Relaxed structures: Pnma SrSnO3(010) on P4/nmm BiOBr(001)

1 cell of SrSnO3(010) on 2 of BiOBr(001), with [100] along [110]; the film is strained by −2.9% and −2.9% in the plane and +2.6% along its normal. The learned potential PET-MAD placed the film on the substrate, for up to three pairs of terminations. DFT then relaxed up to 6 Å on each side of the interface, with the rest of the substrate held and the rest of the film rigid, and the same atoms of each slab alone.

The interface (12 Bi, 12 Br, 42 O, 10 Sn and 10 Sr atoms), relaxed in r2SCAN+rVV10:
86
Lattice="3.9257 3.9257 0 -3.9257 3.9257 0 0 0 57.6" pbc="T T F"
Br -1.967 3.93 6.788
Br 1.959 3.93 6.788
Bi -0.006 1.962 8.381
Bi -0.006 5.888 8.381
O -0.003 0.003 9.623
O 1.96 1.964 9.622
O -0.003 3.929 9.623
O 1.96 5.89 9.622
Bi -1.965 3.929 10.868
Bi 1.96 3.929 10.868
Br 0 1.963 12.409
Br 0 5.889 12.409
Br -1.963 3.926 14.962
Br 1.963 3.926 14.962
Bi 0 1.963 16.51
Bi 0 5.889 16.51
O 0 0 17.759
O -1.963 1.963 17.759
O 1.963 1.963 17.759
O 0 3.926 17.759
Bi -1.963 3.926 19.007
Bi 1.963 3.926 19.007
Br 0 1.963 20.555
Br 0 5.889 20.555
Br -1.963 3.926 23.108
Br 1.963 3.926 23.108
Bi 0.001 1.966 24.66
Bi 0.002 5.89 24.661
O 0.001 0.002 25.907
O -1.961 1.965 25.907
O 1.964 1.965 25.907
O 0.001 3.928 25.907
Bi -1.961 3.929 27.148
Bi 1.966 3.928 27.148
Br 0.006 1.964 28.698
Br 0 5.895 28.698
O -1.818 3.83 31.849
O 1.849 4.093 31.849
Sr -0.143 1.915 31.981
Sr -0.069 5.768 31.982
O 1.494 1.965 33.772
O -0.019 7.403 33.776
Sn -1.99 3.933 33.914
Sn 1.949 3.919 33.914
O -1.559 1.964 34.128
O -0.02 4.351 34.125
Sr 0.065 2.082 36.012
O 2.107 3.698 36.002
O -2.207 4.096 36.002
Sr 0.099 5.974 36.014
O -1.638 1.961 37.805
O -0.023 4.271 37.814
Sn -1.985 3.925 38.072
Sn 1.94 3.925 38.072
O 1.597 1.963 38.341
O -0.021 7.503 38.329
Sr -0.107 1.83 40.145
O -1.732 3.727 40.144
O 1.756 4.189 40.144
Sr -0.154 5.807 40.145
O 1.597 1.963 41.949
O -0.022 7.504 41.959
Sn -1.985 3.924 42.217
Sn 1.94 3.925 42.217
O -1.639 1.961 42.483
O -0.023 4.271 42.473
Sr 0.062 2.091 44.289
O 2.125 3.661 44.288
O -2.24 4.123 44.289
Sr 0.107 5.966 44.288
O -1.638 1.961 46.094
O -0.023 4.271 46.102
Sn -1.988 3.923 46.351
Sn 1.94 3.921 46.351
O 1.57 1.958 46.619
O -0.025 7.477 46.608
O -1.745 3.724 48.414
O 1.748 4.171 48.416
Sr -0.09 1.82 48.471
Sr -0.163 5.819 48.468
O 1.658 1.957 50.259
O -0.026 7.565 50.26
Sn -1.962 3.875 50.454
Sn 1.893 3.947 50.455
O -1.549 1.946 50.749
O -0.036 4.36 50.741

The strained slab of Pnma SrSnO3(010) alone (30 O, 10 Sn and 10 Sr atoms), relaxed in r2SCAN+rVV10:
50
Lattice="3.9257 3.9257 0 -3.9257 3.9257 0 0 0 32" pbc="T T F"
O -1.804 3.836 6.554
O 1.853 4.112 6.555
Sr -0.143 1.917 6.675
Sr -0.065 5.769 6.676
O 1.494 1.974 8.461
O -0.011 7.405 8.467
Sn -1.981 3.941 8.615
Sn 1.956 3.928 8.616
O -1.536 1.973 8.832
O -0.012 4.375 8.827
Sr 0.077 2.092 10.714
O 2.116 3.7 10.697
O -2.204 4.108 10.697
Sr 0.11 5.987 10.715
O -1.63 1.969 12.502
O -0.015 4.28 12.511
Sn -1.977 3.933 12.769
Sn 1.948 3.934 12.769
O 1.605 1.972 13.038
O -0.014 7.512 13.026
Sr -0.099 1.839 14.842
O -1.724 3.735 14.841
O 1.764 4.198 14.841
Sr -0.146 5.816 14.842
O 1.605 1.972 16.646
O -0.014 7.513 16.656
Sn -1.977 3.933 16.914
Sn 1.948 3.934 16.914
O -1.631 1.97 17.18
O -0.015 4.28 17.17
Sr 0.07 2.1 18.986
O 2.133 3.67 18.986
O -2.232 4.132 18.986
Sr 0.115 5.975 18.985
O -1.63 1.969 20.791
O -0.015 4.28 20.799
Sn -1.98 3.932 21.048
Sn 1.948 3.93 21.048
O 1.578 1.967 21.316
O -0.017 7.486 21.305
O -1.737 3.732 23.112
O 1.756 4.18 23.113
Sr -0.082 1.828 23.168
Sr -0.156 5.828 23.165
O 1.666 1.966 24.956
O -0.018 7.574 24.957
Sn -1.954 3.884 25.151
Sn 1.901 3.956 25.152
O -1.541 1.955 25.446
O -0.028 4.369 25.438

The interface (12 Bi, 12 Br, 42 O, 10 Sn and 10 Sr atoms), relaxed in r2SCAN+rVV10:
86
Lattice="3.9257 3.9257 0 -3.9257 3.9257 0 0 0 57.6" pbc="T T F"
Br -1.967 3.93 7.067
Br 1.959 3.93 7.067
Bi -0.006 1.962 8.66
Bi -0.006 5.888 8.66
O -0.003 0.003 9.901
O 1.96 1.964 9.901
O -0.003 3.929 9.901
O 1.96 5.89 9.901
Bi -1.965 3.929 11.147
Bi 1.96 3.929 11.147
Br 0 1.963 12.688
Br 0 5.889 12.688
Br -1.963 3.926 15.241
Br 1.963 3.926 15.241
Bi 0 1.963 16.789
Bi 0 5.889 16.789
O 0 0 18.037
O -1.963 1.963 18.037
O 1.963 1.963 18.037
O 0 3.926 18.037
Bi -1.963 3.926 19.286
Bi 1.963 3.926 19.286
Br 0 1.963 20.834
Br 0 5.889 20.834
Br -1.963 3.926 23.387
Br 1.963 3.926 23.387
Bi 0 1.96 24.932
Bi -0.006 5.893 24.932
O -0.001 0.002 26.175
O -1.964 1.965 26.177
O 1.961 1.966 26.175
O 0 3.928 26.177
Bi -1.963 3.919 27.418
Bi 1.955 3.927 27.42
Br -0.027 2 28.934
Br 0.031 5.868 28.937
O 2.086 2.572 31.663
O -3.356 4.088 31.663
Sn 0.162 2.092 31.979
Sn 0.089 6.09 31.979
O -1.828 1.868 32.164
O -0.134 4.101 32.167
O 0.383 1.937 34.008
Sr -1.89 3.959 33.952
Sr 1.955 4.04 33.953
O -0.064 6.314 34.007
O -0.232 4.103 35.802
O 2.099 5.698 35.807
Sn 0.136 2.14 36.071
Sn 0.136 6.066 36.071
O 2.098 2.511 36.313
O -3.421 4.102 36.32
O -0.118 2.34 38.131
Sr -1.742 4.234 38.132
Sr 2.229 4.183 38.131
O 0.321 5.804 38.131
O 2.099 2.488 39.945
O -3.442 4.103 39.936
Sn 0.136 2.142 40.203
Sn 0.136 6.068 40.204
O -0.207 4.106 40.472
O 2.1 5.72 40.46
O 0.39 1.944 42.275
Sr -1.911 3.973 42.276
Sr 1.967 4.024 42.276
O -0.048 6.332 42.276
O -0.207 4.106 44.08
O 2.1 5.721 44.09
Sn 0.137 2.142 44.348
Sn 0.136 6.068 44.348
O 2.098 2.488 44.604
O -3.443 4.104 44.614
O -0.092 2.317 46.419
Sr -1.736 4.226 46.403
Sr 2.223 4.194 46.402
O 0.304 5.833 46.419
O 2.101 2.583 48.29
O -3.348 4.106 48.285
Sn 0.132 2.148 48.502
Sn 0.144 6.062 48.501
O 2.103 5.613 48.649
O -0.318 4.106 48.655
Sr 2.049 3.976 50.44
Sr -1.956 4.051 50.441
O 0.31 2.043 50.562
O 0.042 6.245 50.562

The strained slab of Pnma SrSnO3(010) alone (30 O, 10 Sn and 10 Sr atoms), relaxed in r2SCAN+rVV10:
50
Lattice="3.9257 3.9257 0 -3.9257 3.9257 0 0 0 32" pbc="T T F"
O 2.087 2.567 6.563
O -3.372 4.1 6.558
Sn 0.161 2.101 6.857
Sn 0.088 6.1 6.857
O -1.829 1.89 7.044
O -0.122 4.109 7.046
Sr -1.889 3.976 8.831
Sr 1.961 4.05 8.833
O 0.375 1.952 8.888
O -0.057 6.318 8.887
O -0.236 4.113 10.687
O 2.1 5.702 10.694
Sn 0.136 2.152 10.953
Sn 0.138 6.075 10.953
O 2.099 2.524 11.19
O -3.416 4.112 11.197
O -0.116 2.351 13.014
Sr -1.74 4.244 13.014
Sr 2.231 4.194 13.014
O 0.323 5.814 13.014
O 2.101 2.499 14.828
O -3.44 4.114 14.819
Sn 0.139 2.152 15.086
Sn 0.139 6.079 15.086
O 2.103 5.731 15.343
O -0.204 4.117 15.355
O 0.392 1.954 17.158
Sr -1.909 3.984 17.159
Sr 1.969 4.035 17.159
O -0.046 6.343 17.158
O -0.205 4.116 18.963
O 2.102 5.732 18.973
Sn 0.139 2.152 19.23
Sn 0.139 6.079 19.23
O 2.101 2.499 19.487
O -3.441 4.114 19.497
O -0.089 2.327 21.302
Sr -1.733 4.236 21.285
Sr 2.226 4.205 21.284
O 0.306 5.844 21.301
O 2.104 2.594 23.173
O -3.346 4.117 23.168
Sn 0.134 2.159 23.384
Sn 0.146 6.072 23.384
O -0.315 4.117 23.537
O 2.105 5.623 23.531
Sr 2.051 3.987 25.323
Sr -1.953 4.061 25.324
O 0.312 2.054 25.445
O 0.044 6.256 25.444
